Relaxed structures: Cu5Sn4 with Pb on 5 of 12 Sn sites

The cell and atoms relaxed within their starting symmetry. The learned potential PET-MAD chose the sites of any additives.

The crystal (Cu15Pb5Sn7), relaxed in r2SCAN:
27
Lattice="7.4987 0.0207 0.0019 -3.7311 6.3865 0.0033 0.0023 -0.0911 10.2764" pbc="T T T"
Pb 5.127 0.023 0.02
Cu -1.303 6.384 0.026
Sn 1.013 2.299 0.16
Cu 3.595 2.121 1.297
Cu -0.416 4.248 1.282
Cu -3.579 6.336 1.314
Sn 6.166 1.908 2.57
Cu 4.834 4.196 2.585
Pb 2.119 4.289 2.568
Sn 2.508 0.077 2.746
Cu 3.637 2.209 3.86
Cu -0.377 4.138 3.874
Cu 3.786 6.313 3.862
Sn 1.074 2.145 4.945
Pb 1.162 6.352 5.122
Sn 4.807 4.194 5.315
Cu 0.091 0.07 6.389
Cu 3.402 2.123 6.386
Cu -0.171 4.08 6.401
Sn -1.199 6.218 7.557
Pb 5.872 2.024 7.713
Cu 1.098 2.113 7.69
Pb 2.432 4.464 7.7
Cu 0.197 0.028 8.994
Cu 3.366 2.01 9.02
Cu -0.213 4.167 9.007
Sn 4.74 4.039 10.125
